Relaxed structures: Fm-3m Cu(100) on Fddd TiSi2(010)

10 cells of Cu(100) on 3 of TiSi2(010), with [01-1] along [101]; the film is strained by −0.5% and −3.8% in the plane and +2.7% along its normal. The learned potential PET-MAD placed the film on the substrate, for up to three pairs of terminations. DFT then relaxed up to 6 Å on each side of the interface, with the rest of the substrate held and the rest of the film rigid, and the same atoms of each slab alone.

The strained slab of Fm-3m Cu(100) alone (Cu70), relaxed in r2SCAN+rVV10:
70
Lattice="-2.3886 4.2541 0 -11.9431 -4.2541 0 0 0 24" pbc="T T F"
Cu -10.58 -1.997 6.564
Cu -5.087 -1.571 6.564
Cu -8.431 -0.721 6.564
Cu -2.937 -0.295 6.564
Cu -11.775 0.13 6.564
Cu -6.281 0.556 6.564
Cu -0.787 0.981 6.564
Cu -9.625 1.406 6.564
Cu -4.131 1.832 6.564
Cu -1.981 3.108 6.564
Cu -11.058 -3.698 8.34
Cu -8.908 -2.422 8.34
Cu -12.252 -1.571 8.34
Cu -6.758 -1.146 8.34
Cu -10.102 -0.295 8.34
Cu -4.609 0.13 8.34
Cu -7.953 0.981 8.34
Cu -2.459 1.407 8.34
Cu -5.803 2.257 8.34
Cu -3.653 3.534 8.34
Cu -10.58 -1.997 10.171
Cu -5.086 -1.571 10.171
Cu -8.43 -0.72 10.171
Cu -2.936 -0.295 10.171
Cu -11.774 0.13 10.171
Cu -6.28 0.556 10.171
Cu -0.787 0.981 10.171
Cu -9.624 1.407 10.171
Cu -4.131 1.832 10.171
Cu -1.981 3.108 10.171
Cu -11.057 -3.698 11.999
Cu -8.908 -2.422 11.999
Cu -12.252 -1.571 11.999
Cu -6.758 -1.146 11.999
Cu -10.102 -0.295 11.999
Cu -4.608 0.13 11.999
Cu -7.952 0.981 11.999
Cu -2.458 1.407 11.999
Cu -5.802 2.257 11.999
Cu -3.653 3.534 11.999
Cu -10.579 -1.995 13.805
Cu -5.086 -1.57 13.805
Cu -8.43 -0.719 13.805
Cu -2.936 -0.293 13.805
Cu -11.774 0.132 13.805
Cu -6.28 0.557 13.805
Cu -0.786 0.983 13.805
Cu -9.624 1.408 13.805
Cu -4.13 1.834 13.805
Cu -1.98 3.11 13.805
Cu -11.059 -3.699 15.626
Cu -8.909 -2.423 15.626
Cu -12.253 -1.572 15.626
Cu -6.76 -1.147 15.626
Cu -10.104 -0.296 15.626
Cu -4.61 0.129 15.626
Cu -7.954 0.98 15.626
Cu -2.46 1.406 15.626
Cu -5.804 2.256 15.626
Cu -3.654 3.533 15.626
Cu -10.582 -1.998 17.398
Cu -5.088 -1.572 17.398
Cu -8.432 -0.722 17.398
Cu -2.939 -0.296 17.398
Cu -11.777 0.129 17.398
Cu -6.283 0.555 17.398
Cu -0.789 0.98 17.398
Cu -9.627 1.405 17.398
Cu -4.133 1.831 17.398
Cu -1.983 3.107 17.398
